Relaxed structures: CaFe2SiP

In CaFe2SiP, a fraction x of the Fe atoms was replaced by Ru. Every composition used one cell of 10 atoms with 4 of these sites, and the atoms and the lattice relaxed.

CaFe2SiP (I4mm), relaxed in r2SCAN (VASP):
{"group": "I4mm", "cell": {"a": 3.873, "c": 9.726}, "sites": [["Ca", "2a", 0, 0, 0], ["Fe", "4b", 0, 0.5, 0.2552], ["P", "2a", 0, 0, 0.3607], ["Si", "2a", 0, 0, 0.6396]]}

Ca2Fe3RuSi2P2 (C2), relaxed in PBEsol (VASP):
{"group": "C2", "cell": {"a": 5.543, "b": 9.582, "c": 5.543, "beta": 90.33}, "sites": [["Ca", "4c", 0.2485, 0.7506, 0.7499], ["Fe", "2a", 0, 0.5052, 0], ["Fe", "2b", 0, 0.0055, 0.5], ["Fe", "2b", 0, 0.5055, 0.5], ["P", "4c", 0.2424, 0.6153, 0.2578], ["Ru", "2a", 0, 0.0053, 0], ["Si", "4c", 0.2434, 0.3841, 0.7433]]}

CaFeRuSiP (Imm2), relaxed in r2SCAN (VASP):
{"group": "Imm2", "cell": {"a": 3.973, "b": 4.018, "c": 9.721}, "sites": [["Ca", "2a", 0, 0, 0.9992], ["Fe", "2b", 0, 0.5, 0.2451], ["P", "2a", 0, 0, 0.6345], ["Ru", "2b", 0, 0.5, 0.7451], ["Si", "2a", 0, 0, 0.3654]]}

CaFeRuSiP (started in Imm2), relaxed in PBEsol (VASP):
{"group": "C2", "cell": {"a": 5.622, "b": 9.616, "c": 3.953, "beta": 134.67}, "sites": [["Ca", "2a", 0, 0.0009, 0], ["Fe", "2b", 0, 0.2553, 0.5], ["P", "2a", 0, 0.3674, 0], ["Ru", "2b", 0, 0.7552, 0.5], ["Si", "2a", 0, 0.6318, 0]]}

Ca2FeRu3Si2P2 (C2), relaxed in PBEsol (VASP):
{"group": "C2", "cell": {"a": 5.712, "b": 9.571, "c": 5.712, "beta": 90.32}, "sites": [["Ca", "4c", 0.2486, 0.2512, 0.2505], ["Fe", "2b", 0, 0.0052, 0.5], ["P", "4c", 0.2427, 0.1174, 0.7429], ["Ru", "2a", 0, 0.0048, 0], ["Ru", "2a", 0, 0.505, 0], ["Ru", "2b", 0, 0.5052, 0.5], ["Si", "4c", 0.2444, 0.8819, 0.2557]]}

CaRu2SiP (Fmm2), relaxed in r2SCAN (VASP):
{"group": "Fmm2", "cell": {"a": 5.82, "b": 5.821, "c": 9.655}, "sites": [["Ca", "4a", 0, 0, 0.9988], ["P", "4a", 0, 0, 0.6333], ["Ru", "8b", 0.25, 0.25, 0.2454], ["Si", "4a", 0, 0, 0.3664]]}

CaRu2SiP (Fmm2), relaxed in PBEsol (VASP):
{"group": "Fmm2", "cell": {"a": 5.788, "b": 5.789, "c": 9.569}, "sites": [["Ca", "4a", 0, 0, 0.9987], ["P", "4a", 0, 0, 0.6318], ["Ru", "8b", 0.25, 0.25, 0.2451], ["Si", "4a", 0, 0, 0.3686]]}
